Relaxed structures: I41/amd MoB(001) on I41/amd WB(001)

1 cell of MoB(001) on 1 of WB(001), with [010] along [010]; the film is strained by +0.3% and +0.3% in the plane and −0.1% along its normal. The learned potential PET-MAD placed the film on the substrate, for up to three pairs of terminations. DFT then relaxed up to 6 Å on each side of the interface, with the rest of the substrate held and the rest of the film rigid, and the same atoms of each slab alone.

The interface (12 B, 6 Mo and 6 W atoms), relaxed in r2SCAN+rVV10:
24
Lattice="3.1234 0 0 0 3.1234 0 0 0 38.4" pbc="T T F"
B 1.561 3.122 7.346
W 3.123 1.559 7.832
W 1.561 3.121 9.651
B 3.121 1.56 10.284
B 1.561 1.56 11.371
W 3.121 3.122 12.067
W 1.56 1.56 13.839
B 3.122 3.122 14.541
B 3.122 1.56 15.571
W 1.561 3.122 16.274
W 3.123 1.56 18.047
B 1.561 3.121 18.756
B 1.561 1.559 19.78
Mo 0 3.121 20.481
Mo 1.562 1.559 22.279
B 0 3.121 22.983
B 0 1.559 23.996
Mo 1.562 3.121 24.713
Mo 0 1.559 26.487
B 1.562 3.12 27.184
B 3.123 3.119 28.257
Mo 1.561 1.559 28.884
Mo 0.003 3.12 30.782
B 1.567 1.559 31.111

The strained slab of I41/amd MoB(001) alone (6 B and 6 Mo atoms), relaxed in r2SCAN+rVV10:
12
Lattice="3.1234 0 0 0 3.1234 0 0 0 25.6" pbc="T T F"
B 1.565 1.556 7.232
Mo 0.004 3.118 7.645
Mo 1.566 1.556 9.495
B 0.004 3.118 10.162
B 0.004 1.556 11.211
Mo 1.566 3.118 11.911
Mo 0.004 1.556 13.69
B 1.565 3.117 14.387
B 0.003 3.116 15.46
Mo 1.565 1.556 16.088
Mo 0.006 3.117 17.985
B 1.57 1.556 18.314
